Relaxed structures from a DFT study of gaseous B(allyl)Me2; name: (allyl)dimethylborane

They can include metastable forms and fragments. An ion may have rearranged or come apart. Learned potentials proposed many of the starting structures.

The neutral form of B(allyl)Me2 (1 B, 5 C and 11 H atoms, singlet), relaxed in ωB97X-D3(BJ):
17
pbc="F F F"
B 0.294 0.142 -0.805
C -0.881 0.434 0.219
C -1.018 -0.499 1.387
C -0.845 -0.168 2.669
H -0.817 1.484 0.558
H -1.799 0.398 -0.405
H -1.259 -1.543 1.145
H -0.605 0.86 2.965
H -0.938 -0.908 3.469
C 0.627 1.219 -1.904
H -0.123 2.017 -2.022
H 0.832 0.765 -2.888
H 1.576 1.702 -1.603
C 1.107 -1.203 -0.725
H 0.422 -2.046 -0.932
H 1.474 -1.38 0.3
H 1.951 -1.276 -1.428

The cation of B(allyl)Me2 (1 B, 5 C and 11 H atoms, charge +1, doublet), relaxed in ωB97X-D3(BJ):
17
pbc="F F F"
B 0.148 -0.074 -0.814
C -1.249 0.125 0.261
C -0.657 -0.368 1.448
C -0.161 0.463 2.453
H -1.546 1.179 0.241
H -1.904 -0.566 -0.293
H -0.546 -1.452 1.568
H 0.247 0.046 3.379
H -0.188 1.554 2.347
C 0.611 1.283 -1.386
H -0.157 1.636 -2.101
H 1.557 1.182 -1.942
H 0.712 2.075 -0.627
C 0.645 -1.507 -1.081
H -0.021 -2.328 -0.781
H 1.599 -1.623 -0.528
H 0.91 -1.624 -2.145

The anion of B(allyl)Me2 (1 B, 5 C and 11 H atoms, charge -1, doublet), relaxed in ωB97X-D3(BJ):
17
pbc="F F F"
B -0.017 0.162 0.164
C -0.811 -1.321 -0.045
C -0.228 -1.222 -1.429
C -0.003 0.262 -1.528
H -1.911 -1.186 -0.014
H -0.546 -2.223 0.54
H 0.597 -1.9 -1.703
H -0.885 0.823 -1.897
H 0.889 0.589 -2.095
C 1.483 -0.011 0.795
H 2.074 -0.794 0.281
H 1.446 -0.288 1.869
H 2.067 0.929 0.729
C -0.877 1.324 0.935
H -0.381 2.315 0.872
H -1.893 1.444 0.511
H -1.002 1.096 2.014

The neutral form of B(allyl)Me (1 B, 4 C and 8 H atoms, doublet), relaxed in ωB97X-D3(BJ):
13
pbc="F F F"
B -0.235 -0.283 -0.105
C -0.615 0.488 1.248
C 0.817 0.625 0.906
C 1.207 -0.725 0.442
H -0.82 -0.181 2.102
H -1.243 1.387 1.246
H 1.278 1.552 0.554
H 2.074 -0.821 -0.221
H 1.17 -1.505 1.222
C -0.79 -0.145 -1.567
H -1.461 -0.994 -1.792
H 0.007 -0.168 -2.327
H -1.388 0.77 -1.707

The cation of B(allyl)Me (1 B, 4 C and 8 H atoms, charge +1, singlet), relaxed in ωB97X-D3(BJ):
13
pbc="F F F"
B -0.065 -0.119 -0.241
C -0.544 0.499 1.284
C 0.836 0.602 1.086
C 1.368 -0.517 0.326
H -0.977 -0.497 1.513
H -1.176 1.355 1.529
H 1.294 1.598 1.002
H 2.32 -0.413 -0.2
H 1.194 -1.525 0.744
C -0.923 -0.258 -1.502
H -0.658 -1.14 -2.102
H -0.663 0.631 -2.115
H -2.006 -0.214 -1.324

The anion of B(allyl)Me (1 B, 4 C and 8 H atoms, charge -1, singlet), relaxed in ωB97X-D3(BJ):
13
pbc="F F F"
B 0.05 -0.282 0.08
C 0.291 0.117 -1.451
C -0.348 1.098 -0.489
C -1.461 0.248 0.091
H 1.323 0.355 -1.77
H -0.32 -0.264 -2.301
H -0.185 2.179 -0.395
H -1.883 0.595 1.053
H -2.258 -0.119 -0.594
C 1.01 -0.87 1.221
H 2.068 -0.59 1.048
H 0.984 -1.976 1.285
H 0.732 -0.49 2.224
